Relaxed structures from a DFT study of a Si dangling bond (backed by two Si and one Ge, a centre of the Pb family) near the interface of SiO2 on Si0.75Ge0.25(001) strained to Si

They can include metastable forms and reference structures, such as a clean host or a free molecule. Learned potentials proposed many of the starting structures, and made any amorphous part.

A reaction's end (FGe20H5O69Si113), relaxed in r2SCAN:
208
Lattice="10.8886 0 0 0 10.8886 0 0.5327 0.1803 30.2467" pbc="T T T"
O 8.333 2.711 0.245
O 2.821 8.199 0.152
Si 4.41 4.117 0.634
Si 1.664 7.103 0.594
Si 3.942 9.321 0.628
Si 1.288 1.282 0.708
Si 9.149 9.105 0.744
Si 7.255 1.567 0.759
Si 9.448 3.78 0.834
Si 7.459 7.38 0.755
Si 2.819 5.417 1.843
Si 5.587 8.205 1.939
Si 2.832 0.042 1.968
Si 8.327 5.526 1.963
Si 0.102 8.204 1.963
Si 5.688 2.771 2.05
Si 8.296 10.851 2.091
Si 0.052 2.609 2.175
Si 4.22 1.406 3.322
Si 1.506 4.073 3.315
Si 4.209 6.778 3.256
Si 1.475 9.556 3.34
Si 7.005 4.153 3.394
Si 9.705 6.808 3.372
Si 6.857 9.553 3.404
Si 9.617 1.279 3.516
Si 2.875 8.174 4.65
Si 2.88 2.763 4.707
Ge 5.538 5.449 4.74
Si 8.302 8.19 4.706
Si 8.315 2.758 4.777
Ge 0.144 5.413 4.756
Ge 0.128 10.823 4.837
Ge 5.513 10.913 4.785
Ge 1.522 1.399 6.146
Ge 1.54 6.837 6.126
Ge 6.948 6.843 6.141
Si 4.158 9.503 6.136
Ge 6.934 1.413 6.173
Si 4.194 4.082 6.153
Si 9.666 4.062 6.176
Si 9.613 9.48 6.188
Si 5.551 2.76 7.546
Si 2.872 5.449 7.537
Si 8.306 5.433 7.518
Si 5.547 8.196 7.524
Si 11.007 8.156 7.528
Si 2.847 10.876 7.527
Si 8.295 10.889 7.543
Si 11.018 2.728 7.555
Si 4.185 1.384 8.867
Si 9.64 1.373 8.914
Si 1.516 4.073 8.892
Si 6.951 4.087 8.897
Si 4.207 6.833 8.907
Si 9.654 6.794 8.879
Si 1.48 9.518 8.884
Si 6.918 9.538 8.891
Si 8.297 8.165 10.217
Si 2.883 2.742 10.269
Si 8.3 2.75 10.29
Ge 5.574 5.44 10.29
Ge 11.005 5.407 10.27
Si 2.852 8.204 10.272
Ge 5.524 10.913 10.265
Ge 10.997 10.863 10.293
Si 9.596 9.477 11.643
Ge 1.533 1.376 11.679
Ge 6.886 1.42 11.698
Si 4.218 4.07 11.694
Si 9.656 4.067 11.703
Ge 1.514 6.798 11.672
Ge 6.977 6.834 11.695
Si 4.165 9.571 11.682
Si 11.037 2.721 13.049
Si 10.938 8.11 13.007
Si 5.556 8.24 12.996
Si 8.219 10.828 12.979
Si 2.91 5.436 13.068
Si 8.335 5.435 13.096
Si 2.859 10.909 13.135
Si 5.534 2.783 13.164
Si 9.597 1.291 14.245
Si 1.417 9.441 14.317
Si 1.554 4.061 14.408
Si 4.272 6.888 14.372
Si 6.88 9.531 14.427
Si 6.976 4.136 14.502
Si 9.648 6.806 14.497
Si 4.179 1.422 14.568
Si 10.893 10.765 15.584
Si 8.374 2.656 15.702
Si 2.799 8.159 15.698
Ge 11.088 5.415 15.816
Ge 5.77 5.739 15.843
Si 8.278 8.229 15.802
Ge 5.579 10.917 15.911
Si 3.02 2.979 15.951
O 1.051 0.938 16.263
Si 10.07 3.629 16.985
Si 4.207 4.606 17.087
Si 1.811 6.577 17.123
Si 3.979 9.586 17.1
Si 9.423 9.767 17.101
Si 7.299 1.168 17.153
Si 0.804 2.017 17.445
O 2.306 2.646 17.449
Ge 6.95 7.177 17.491
O 3.029 5.614 17.651
O 8.367 10.911 17.655
F 2.969 10.56 17.901
H 9.629 4.01 18.337
O 5.017 3.989 18.357
O 1.104 7.222 18.439
O 9.991 8.973 18.422
O 6.8 2.018 18.455
Si 5.359 8.551 18.63
O 11.182 1.209 18.752
Si 6.318 3.414 19.115
O 7.547 4.482 19.157
O 9.593 6.426 19.199
Si 10.634 7.682 19.174
Si 8.012 6.034 19.384
O 5.932 9.86 19.463
O 4.79 7.519 19.781
Si 10.92 1.247 20.343
O 5.848 3.123 20.617
O 9.331 1.194 20.719
O 11.046 8.148 20.666
O 0.674 2.62 20.87
O 4.647 0.804 21.025
O 7.738 6.344 20.969
Si 5.638 10.422 20.962
O 0.701 10.792 20.969
O 3.259 2.991 21.24
Si 4.573 7.676 21.386
Si 4.713 2.359 21.472
O 1.586 4.984 21.623
Si 10.936 9.454 21.614
O 7.039 10.908 21.577
O 3.045 7.278 21.723
Si 8.596 0.269 21.842
Si 1.776 3.363 21.779
O 4.934 9.21 21.786
O 9.354 9.727 21.866
O 5.526 6.687 22.228
Si 7.025 6.123 22.415
Si 2.328 6.085 22.548
O 7.001 4.562 22.871
O 5.208 2.546 23.005
O 0.788 9.18 23.014
O 8.741 0.983 23.277
O 1.503 2.837 23.28
O 3.468 5.255 23.344
O 7.728 6.978 23.598
O 1.337 6.705 23.656
Si 6.209 3.516 23.835
H 1.96 3.24 24.026
Si 0.672 8.078 24.186
O 10.029 7.766 24.508
Si 8.091 1.218 24.729
O 7.207 2.573 24.687
O 5.347 4.387 24.895
Si 3.919 5.131 24.881
Si 8.591 7.23 24.942
O 7.188 10.808 25.141
O 2.753 4.209 25.54
O 1.383 8.628 25.509
O 4.033 6.586 25.561
O 8.729 5.822 25.748
O 9.319 1.442 25.757
O 7.953 8.372 25.908
O 5.436 8.838 25.943
Si 6.881 9.565 26.147
H 2.835 10.618 26.094
O 0.757 2.699 26.384
Si 4.541 7.674 26.651
Si 2.152 9.454 26.666
Si 2.033 3.577 26.842
Si 10.156 2.245 26.873
O 9.358 3.62 27.219
Si 8.97 5.199 27.224
O 3.254 8.419 27.296
O 3.112 2.629 27.578
O 6.924 10.196 27.646
O 5.283 4.167 27.651
O 1.626 4.8 27.808
O 5.403 6.848 27.758
O 1.089 9.97 27.775
O 10.179 6.043 27.928
O 5.37 1.461 27.968
O 10.353 1.206 28.108
O 7.601 5.37 28.059
Si 4.566 2.833 28.25
Si 6.019 5.459 28.328
Si 6.154 0.247 28.716
Si 0.581 5.546 28.784
Si 11.024 10.78 28.8
O 9.915 9.76 29.411
O 1.383 6.75 29.506
O 5.105 10.21 29.534
H 7.709 7.329 29.567
O 7.224 0.949 29.696
O 4.421 3.128 29.839
O 10.922 4.469 29.849
O 5.763 5.378 29.934
H 2.345 2.413 29.972
O 0.967 0.348 30.105

A reaction's end (FGe20H7O69Si113), relaxed in HSE06:
210
Lattice="10.8886 0 0 0 10.8886 0 0.5327 0.1803 30.2467" pbc="T T T"
O 2.827 8.191 0.174
O 8.329 2.713 0.272
Si 4.417 4.125 0.644
Si 1.669 7.097 0.61
Si 3.945 9.314 0.646
Si 1.293 1.273 0.719
Si 7.254 1.567 0.775
Si 7.47 7.379 0.782
Si 9.159 9.108 0.761
Si 9.446 3.779 0.854
Si 2.829 5.419 1.858
Si 2.828 0.029 1.982
Si 8.33 5.523 1.986
Si 0.106 8.199 1.976
Si 5.593 8.201 1.953
Si 5.687 2.77 2.059
Si 8.298 10.851 2.102
Si 0.058 2.603 2.181
Si 4.218 1.402 3.326
Si 1.514 4.067 3.318
Si 4.214 6.777 3.267
Si 7.005 4.148 3.403
Si 9.709 6.806 3.383
Si 1.478 9.547 3.353
Si 6.862 9.55 3.411
Si 9.62 1.278 3.522
Si 2.884 2.759 4.71
Ge 5.54 5.445 4.747
Si 2.88 8.17 4.657
Si 8.306 8.187 4.709
Si 8.319 2.756 4.779
Ge 0.151 5.407 4.758
Ge 0.13 10.818 4.842
Ge 5.515 10.911 4.786
Ge 1.526 1.395 6.148
Ge 1.545 6.83 6.129
Ge 6.952 6.84 6.144
Si 4.162 9.499 6.137
Ge 6.938 1.409 6.172
Si 4.196 4.076 6.156
Si 9.67 4.057 6.175
Si 9.615 9.475 6.19
Si 5.554 2.755 7.544
Si 2.876 5.443 7.538
Si 8.312 5.426 7.513
Si 5.549 8.194 7.523
Si 11.01 8.15 7.524
Si 2.852 10.87 7.524
Si 8.299 10.884 7.541
Si 11.02 2.725 7.552
Si 4.191 1.378 8.86
Si 9.642 1.369 8.907
Si 1.519 4.067 8.886
Si 6.957 4.08 8.888
Si 4.209 6.83 8.901
Si 9.656 6.789 8.871
Si 1.485 9.51 8.874
Si 6.922 9.533 8.886
Si 8.3 8.159 10.205
Si 2.888 2.735 10.255
Si 8.303 2.744 10.28
Ge 5.579 5.436 10.275
Ge 11.008 5.403 10.261
Si 2.853 8.198 10.264
Ge 5.529 10.908 10.259
Ge 11.003 10.857 10.278
Si 9.604 9.469 11.624
Ge 1.54 1.367 11.664
Ge 6.894 1.416 11.693
Si 4.223 4.064 11.675
Si 9.657 4.062 11.69
Ge 1.516 6.792 11.666
Ge 6.98 6.829 11.681
Si 4.166 9.565 11.669
Si 11.041 2.715 13.025
Si 2.917 5.425 13.048
Si 10.937 8.108 12.996
Si 5.554 8.23 12.978
Si 8.235 10.816 12.96
Si 5.534 2.784 13.147
Si 8.336 5.428 13.079
Si 2.863 10.901 13.121
Si 9.612 1.285 14.223
Si 1.425 9.432 14.305
Si 1.557 4.049 14.381
Si 4.266 6.878 14.352
Si 6.891 9.519 14.392
Si 4.187 1.415 14.543
Si 6.974 4.137 14.484
Si 9.642 6.8 14.478
Si 10.889 10.749 15.566
Si 8.374 2.647 15.663
Si 2.813 8.153 15.681
Ge 11.096 5.412 15.779
Ge 5.767 5.743 15.829
Si 8.252 8.204 15.784
Si 3.017 2.967 15.922
Ge 5.599 10.904 15.86
O 1.038 0.879 16.319
Si 10.063 3.628 16.941
Si 3.968 9.625 17.05
Si 7.3 1.163 17.116
Si 4.197 4.597 17.06
Si 1.811 6.572 17.101
Si 9.4 9.747 17.055
Si 0.792 2.025 17.43
O 2.301 2.629 17.417
Ge 6.906 7.199 17.497
O 3.02 5.601 17.624
H 3.037 10.621 17.623
O 8.371 10.909 17.616
O 5.004 3.971 18.327
H 9.611 4.011 18.289
O 6.802 2.023 18.408
O 1.078 7.194 18.412
O 9.988 8.96 18.37
Si 5.307 8.598 18.623
O 11.199 1.272 18.784
Si 6.306 3.405 19.084
O 7.524 4.482 19.136
Si 10.609 7.668 19.13
O 9.564 6.421 19.162
Si 7.986 6.033 19.369
O 5.902 9.888 19.463
O 4.784 7.546 19.775
F 2.806 9.701 19.957
H 2.121 10.241 20.313
Si 10.9 1.285 20.36
O 5.834 3.098 20.582
O 10.991 8.15 20.628
O 9.325 1.22 20.741
O 0.674 2.615 20.943
O 0.675 10.778 20.936
O 7.751 6.325 20.962
Si 5.611 10.43 20.964
O 4.614 0.804 21.062
O 3.255 3.001 21.249
Si 4.58 7.691 21.379
Si 4.71 2.364 21.47
Si 10.871 9.434 21.589
O 7.014 10.956 21.551
O 1.585 4.988 21.665
O 3.061 7.277 21.74
Si 8.561 0.289 21.84
Si 1.79 3.373 21.823
O 4.986 9.201 21.818
O 9.307 9.742 21.826
O 5.537 6.685 22.202
Si 7.032 6.126 22.405
Si 2.338 6.1 22.57
O 6.999 4.572 22.877
O 5.214 2.565 22.994
O 0.734 9.181 22.979
O 8.726 0.962 23.287
O 1.544 2.835 23.321
O 3.466 5.266 23.371
O 7.746 6.976 23.588
O 1.345 6.737 23.664
Si 6.209 3.524 23.834
H 1.981 3.252 24.067
Si 0.664 8.102 24.179
O 10.032 7.778 24.528
Si 8.084 1.222 24.738
O 7.205 2.575 24.676
O 5.342 4.375 24.903
Si 3.923 5.131 24.901
Si 8.59 7.239 24.942
O 7.181 10.822 25.168
O 1.391 8.702 25.468
O 2.751 4.218 25.562
O 4.051 6.582 25.576
O 9.321 1.46 25.748
O 8.735 5.84 25.758
O 7.942 8.383 25.895
O 5.431 8.843 25.972
H 2.857 10.645 26.135
Si 6.874 9.573 26.163
O 0.76 2.701 26.405
Si 4.535 7.674 26.667
Si 2.151 9.474 26.665
Si 10.153 2.251 26.875
Si 2.034 3.581 26.861
O 9.357 3.628 27.215
Si 8.973 5.207 27.229
O 3.232 8.412 27.282
O 3.12 2.64 27.591
O 5.299 4.164 27.666
O 6.917 10.199 27.662
O 1.621 4.793 27.83
O 5.388 6.845 27.778
O 1.075 9.97 27.767
O 10.183 6.039 27.94
O 5.365 1.461 27.998
O 10.339 1.197 28.098
O 7.601 5.385 28.056
Si 4.57 2.839 28.267
Si 6.022 5.462 28.339
Si 6.153 0.248 28.738
Si 0.578 5.543 28.803
Si 11.02 10.783 28.798
O 9.925 9.763 29.43
O 1.387 6.737 29.529
H 7.725 7.319 29.595
O 5.112 10.209 29.56
O 7.222 0.95 29.714
O 4.416 3.147 29.849
O 10.911 4.475 29.868
O 5.776 5.377 29.944
H 2.383 2.405 30.006
O 0.974 0.365 30.086

A reaction's end (FGe20H7O69Si113), relaxed in HSE06:
210
Lattice="10.8886 0 0 0 10.8886 0 0.5327 0.1803 30.2467" pbc="T T T"
O 2.828 8.193 0.176
O 8.33 2.715 0.271
Si 4.421 4.126 0.64
Si 1.672 7.097 0.61
Si 3.946 9.316 0.648
Si 1.294 1.274 0.719
Si 7.255 1.569 0.773
Si 7.47 7.381 0.778
Si 9.16 9.11 0.756
Si 9.45 3.779 0.852
Si 2.831 5.419 1.856
Si 2.827 0.03 1.984
Si 8.33 5.525 1.981
Si 0.105 8.2 1.973
Si 5.593 8.202 1.952
Si 5.687 2.771 2.059
Si 8.297 10.851 2.1
Si 0.056 2.601 2.182
Si 4.216 1.405 3.326
Si 1.512 4.069 3.315
Si 4.213 6.778 3.266
Si 7.004 4.151 3.401
Si 9.707 6.809 3.381
Si 1.474 9.548 3.351
Si 6.86 9.552 3.41
Si 9.616 1.278 3.521
Si 2.88 2.761 4.71
Ge 5.537 5.446 4.746
Si 2.876 8.17 4.654
Si 8.302 8.189 4.709
Si 8.315 2.757 4.777
Ge 0.147 5.408 4.756
Ge 0.124 10.818 4.841
Ge 5.51 10.912 4.786
Ge 1.518 1.398 6.146
Ge 1.54 6.833 6.127
Ge 6.946 6.842 6.143
Si 4.154 9.5 6.136
Ge 6.932 1.412 6.171
Si 4.191 4.079 6.155
Si 9.664 4.06 6.173
Si 9.609 9.477 6.19
Si 5.547 2.758 7.543
Si 2.869 5.446 7.537
Si 8.304 5.428 7.512
Si 5.541 8.195 7.522
Si 11.003 8.152 7.523
Si 2.841 10.871 7.521
Si 8.291 10.887 7.54
Si 11.011 2.727 7.551
Si 4.18 1.379 8.854
Si 9.631 1.373 8.908
Si 1.51 4.07 8.883
Si 6.948 4.084 8.889
Si 4.2 6.833 8.902
Si 9.649 6.79 8.867
Si 1.473 9.515 8.877
Si 6.913 9.537 8.884
Si 2.876 2.733 10.248
Si 8.292 8.161 10.199
Si 8.291 2.747 10.283
Ge 5.567 5.437 10.279
Ge 10.999 5.407 10.26
Si 2.844 8.205 10.263
Ge 5.517 10.911 10.255
Ge 10.986 10.86 10.283
Si 9.581 9.473 11.629
Ge 1.529 1.37 11.662
Ge 6.873 1.42 11.693
Si 4.206 4.058 11.67
Si 9.649 4.066 11.689
Ge 1.504 6.802 11.662
Ge 6.973 6.836 11.678
Si 4.156 9.572 11.67
Si 11.03 2.716 13.024
Si 2.902 5.423 13.036
Si 10.925 8.118 12.995
Si 5.549 8.239 12.976
Si 8.198 10.814 12.965
Si 8.326 5.434 13.076
Si 2.852 10.908 13.123
Si 5.511 2.78 13.152
Si 9.595 1.276 14.206
Si 4.272 6.862 14.329
Si 1.415 9.442 14.305
Si 1.542 4.062 14.377
Si 6.852 9.53 14.422
Si 6.961 4.136 14.47
Si 9.631 6.812 14.474
Si 4.157 1.423 14.564
Si 8.357 2.641 15.638
Si 2.796 8.113 15.641
Si 10.884 10.767 15.565
Ge 11.07 5.412 15.777
Ge 5.769 5.743 15.823
Si 8.257 8.226 15.785
Si 2.992 2.992 15.933
Ge 5.542 10.91 15.918
O 1.007 0.961 16.255
Si 10.017 3.641 16.931
Si 7.295 1.176 17.116
Si 4.204 4.61 17.071
Si 1.798 6.561 17.087
Si 3.938 9.522 17.076
Si 9.407 9.766 17.067
Si 0.747 2.048 17.423
O 2.239 2.693 17.415
Ge 6.94 7.183 17.494
O 3.02 5.614 17.624
O 8.357 10.914 17.613
F 2.8 10.37 17.838
O 5.039 4.033 18.343
H 9.54 4.045 18.262
O 6.851 2.071 18.402
O 1.086 7.222 18.388
O 9.977 8.97 18.381
H 3.894 1.583 18.518
H 4.54 1.228 18.604
Si 5.332 8.55 18.639
O 11.153 1.262 18.75
Si 6.321 3.426 19.105
Si 10.632 7.693 19.14
O 7.538 4.501 19.204
O 9.59 6.441 19.195
Si 8.014 6.049 19.401
O 5.862 9.873 19.474
O 4.788 7.512 19.791
Si 10.915 1.265 20.342
O 5.83 3.067 20.584
O 11.065 8.175 20.619
O 9.334 1.202 20.736
O 0.674 2.627 20.884
O 0.71 10.808 20.943
O 7.763 6.371 20.985
Si 5.633 10.396 20.997
O 4.645 0.767 21.14
O 3.258 2.969 21.254
Si 4.585 7.649 21.397
Si 4.714 2.343 21.489
O 1.596 4.972 21.644
Si 10.957 9.465 21.583
O 7.06 10.866 21.554
O 3.057 7.258 21.734
Si 8.605 0.257 21.842
Si 1.782 3.353 21.795
O 4.962 9.169 21.818
O 9.381 9.729 21.855
O 5.539 6.653 22.224
Si 7.048 6.127 22.423
Si 2.33 6.079 22.564
O 7.033 4.567 22.875
O 5.221 2.579 23.007
O 0.811 9.179 22.978
O 8.723 0.96 23.282
O 1.509 2.824 23.293
O 3.462 5.255 23.369
O 7.734 6.983 23.613
O 1.331 6.714 23.654
Si 6.228 3.532 23.838
H 1.965 3.223 24.038
Si 0.679 8.098 24.166
O 10.034 7.805 24.492
Si 8.091 1.221 24.734
O 7.215 2.578 24.683
O 5.364 4.402 24.895
Si 3.931 5.131 24.897
Si 8.608 7.254 24.945
O 7.186 10.824 25.171
O 1.392 8.66 25.481
O 2.773 4.207 25.564
O 4.046 6.586 25.57
O 9.329 1.458 25.743
O 8.77 5.854 25.757
O 7.965 8.393 25.909
O 5.448 8.835 25.963
H 2.841 10.635 26.106
Si 6.886 9.573 26.165
O 0.769 2.7 26.392
Si 4.543 7.674 26.66
Si 2.151 9.464 26.657
Si 10.163 2.251 26.867
Si 2.04 3.579 26.856
O 9.371 3.631 27.209
Si 8.983 5.209 27.226
O 3.249 8.422 27.282
O 3.115 2.636 27.6
O 5.296 4.159 27.662
O 6.917 10.198 27.665
O 1.619 4.794 27.82
O 5.39 6.84 27.77
O 1.081 9.967 27.764
O 5.363 1.459 27.996
O 7.603 5.38 28.039
O 10.183 6.041 27.956
O 10.35 1.199 28.092
Si 4.569 2.836 28.267
Si 6.025 5.456 28.33
Si 6.154 0.248 28.738
Si 0.584 5.539 28.804
Si 11.027 10.783 28.792
O 9.93 9.767 29.427
O 1.395 6.733 29.528
H 7.723 7.318 29.592
O 5.113 10.211 29.564
O 7.222 0.954 29.713
O 4.42 3.145 29.849
O 10.924 4.469 29.871
O 5.782 5.373 29.937
H 2.385 2.412 30.013
O 0.981 0.366 30.081

A reaction's end (FGe20H5O69Si113), relaxed in HSE06:
208
Lattice="10.8886 0 0 0 10.8886 0 0.5327 0.1803 30.2467" pbc="T T T"
O 2.829 8.192 0.179
O 8.33 2.713 0.275
Si 4.418 4.124 0.642
Si 1.673 7.096 0.614
Si 1.293 1.271 0.719
Si 3.947 9.315 0.65
Si 7.256 1.565 0.775
Si 7.47 7.379 0.785
Si 9.16 9.107 0.762
Si 9.448 3.777 0.857
Si 2.832 5.418 1.861
Si 2.828 0.029 1.985
Si 8.33 5.523 1.988
Si 0.107 8.198 1.978
Si 5.593 8.201 1.957
Si 5.686 2.768 2.059
Si 8.299 10.85 2.104
Si 0.058 2.601 2.185
Si 4.217 1.403 3.329
Si 1.513 4.067 3.32
Si 4.215 6.778 3.271
Si 7.003 4.148 3.405
Si 9.709 6.807 3.385
Si 1.477 9.547 3.356
Si 6.862 9.551 3.415
Si 9.619 1.278 3.526
Si 2.883 2.76 4.713
Si 2.879 8.17 4.661
Si 8.305 8.188 4.713
Si 8.317 2.756 4.782
Ge 0.151 5.407 4.761
Ge 5.54 5.445 4.75
Ge 0.128 10.818 4.846
Ge 5.513 10.912 4.79
Ge 1.543 6.832 6.133
Ge 6.951 6.841 6.147
Si 4.159 9.501 6.142
Ge 1.523 1.397 6.151
Ge 6.935 1.411 6.177
Si 4.194 4.078 6.16
Si 9.668 4.059 6.179
Si 9.612 9.476 6.195
Si 5.551 2.758 7.548
Si 2.874 5.445 7.542
Si 8.309 5.429 7.519
Si 5.547 8.195 7.527
Si 11.007 8.153 7.529
Si 2.848 10.873 7.529
Si 8.296 10.886 7.545
Si 11.017 2.727 7.557
Si 4.185 1.383 8.864
Si 9.638 1.373 8.912
Si 1.516 4.07 8.89
Si 6.953 4.084 8.893
Si 4.206 6.833 8.906
Si 9.653 6.792 8.876
Si 1.48 9.514 8.881
Si 6.918 9.536 8.89
Si 8.297 8.163 10.211
Si 2.883 2.74 10.262
Si 8.298 2.747 10.286
Ge 5.574 5.438 10.283
Ge 11.005 5.407 10.266
Si 2.85 8.202 10.267
Ge 5.523 10.912 10.261
Ge 10.996 10.861 10.286
Si 9.594 9.475 11.634
Ge 1.533 1.372 11.67
Ge 6.884 1.42 11.696
Si 4.217 4.068 11.685
Si 9.653 4.066 11.694
Ge 1.513 6.798 11.67
Ge 6.976 6.834 11.688
Si 4.16 9.571 11.674
Si 11.034 2.72 13.033
Si 10.935 8.115 13
Si 5.55 8.239 12.983
Si 8.217 10.821 12.97
Si 2.911 5.433 13.057
Si 8.333 5.433 13.084
Si 2.857 10.907 13.126
Si 5.527 2.783 13.156
Si 9.598 1.289 14.226
Si 1.417 9.445 14.311
Si 1.55 4.057 14.387
Si 4.268 6.888 14.359
Si 6.872 9.527 14.411
Si 6.971 4.137 14.485
Si 9.64 6.809 14.479
Si 4.172 1.422 14.556
Si 10.885 10.767 15.571
Si 8.37 2.653 15.672
Si 2.799 8.156 15.685
Ge 11.085 5.416 15.784
Ge 5.768 5.742 15.828
Si 8.263 8.222 15.785
Si 3.005 2.977 15.934
Ge 5.574 10.915 15.893
O 1.031 0.93 16.274
Si 10.06 3.634 16.95
Si 7.297 1.17 17.128
Si 4.198 4.603 17.064
Si 1.805 6.571 17.101
Si 3.984 9.575 17.092
Si 9.408 9.761 17.071
Si 0.788 2.028 17.436
O 2.29 2.651 17.426
Ge 6.947 7.17 17.487
O 3.023 5.611 17.626
O 8.362 10.91 17.622
F 2.976 10.54 17.897
O 5.018 3.988 18.327
H 9.603 4.031 18.291
O 6.802 2.029 18.422
O 1.088 7.212 18.411
O 9.982 8.96 18.381
Si 5.36 8.548 18.631
O 11.165 1.255 18.759
Si 6.311 3.414 19.094
Si 10.627 7.684 19.149
O 7.537 4.481 19.153
O 9.586 6.431 19.199
Si 8.01 6.028 19.385
O 5.924 9.859 19.459
O 4.795 7.522 19.785
Si 10.911 1.27 20.348
O 5.826 3.114 20.588
O 11.048 8.172 20.628
O 9.327 1.213 20.734
O 0.666 2.635 20.889
O 4.642 0.799 21.019
O 7.742 6.329 20.97
Si 5.635 10.422 20.955
O 0.693 10.81 20.955
O 3.249 2.983 21.249
Si 4.583 7.68 21.388
Si 4.706 2.354 21.459
O 1.593 4.987 21.641
Si 10.932 9.468 21.586
O 7.038 10.908 21.561
O 3.059 7.273 21.726
Si 8.591 0.27 21.837
Si 1.775 3.367 21.794
O 4.936 9.214 21.784
O 9.351 9.732 21.835
O 5.546 6.706 22.233
Si 7.036 6.123 22.419
Si 2.333 6.094 22.557
O 6.989 4.567 22.877
O 5.214 2.542 22.985
O 0.776 9.188 22.987
O 8.73 0.955 23.284
O 1.504 2.841 23.292
O 3.466 5.268 23.361
O 1.338 6.729 23.65
O 7.757 6.965 23.598
Si 6.201 3.509 23.828
H 1.948 3.249 24.04
Si 0.675 8.103 24.172
O 10.039 7.791 24.521
Si 8.088 1.215 24.732
O 7.202 2.566 24.67
O 5.329 4.357 24.894
Si 3.917 5.126 24.893
Si 8.606 7.24 24.947
O 7.186 10.816 25.168
O 1.4 8.674 25.477
O 2.741 4.221 25.554
O 4.056 6.575 25.573
O 9.319 1.46 25.747
O 8.757 5.842 25.762
O 7.951 8.38 25.902
O 5.439 8.835 25.966
H 2.853 10.635 26.13
Si 6.88 9.568 26.163
O 0.762 2.696 26.4
Si 4.542 7.668 26.663
Si 2.155 9.462 26.665
Si 10.156 2.247 26.873
Si 2.034 3.579 26.855
O 9.366 3.626 27.22
Si 8.982 5.205 27.233
O 3.244 8.409 27.285
O 3.124 2.64 27.582
O 5.306 4.16 27.664
O 6.916 10.195 27.663
O 1.621 4.787 27.831
O 5.394 6.841 27.775
O 1.08 9.96 27.77
O 5.365 1.459 28
O 10.187 6.038 27.952
O 10.344 1.191 28.094
O 7.607 5.382 28.055
Si 4.572 2.838 28.263
Si 6.028 5.458 28.337
Si 6.155 0.245 28.738
Si 0.584 5.538 28.808
Si 11.025 10.777 28.796
O 9.928 9.76 29.432
O 1.395 6.732 29.531
H 7.724 7.319 29.598
O 5.115 10.209 29.565
O 7.225 0.949 29.714
O 4.413 3.149 29.845
O 10.919 4.472 29.876
O 5.78 5.374 29.943
H 2.383 2.405 30.008
O 0.977 0.363 30.085
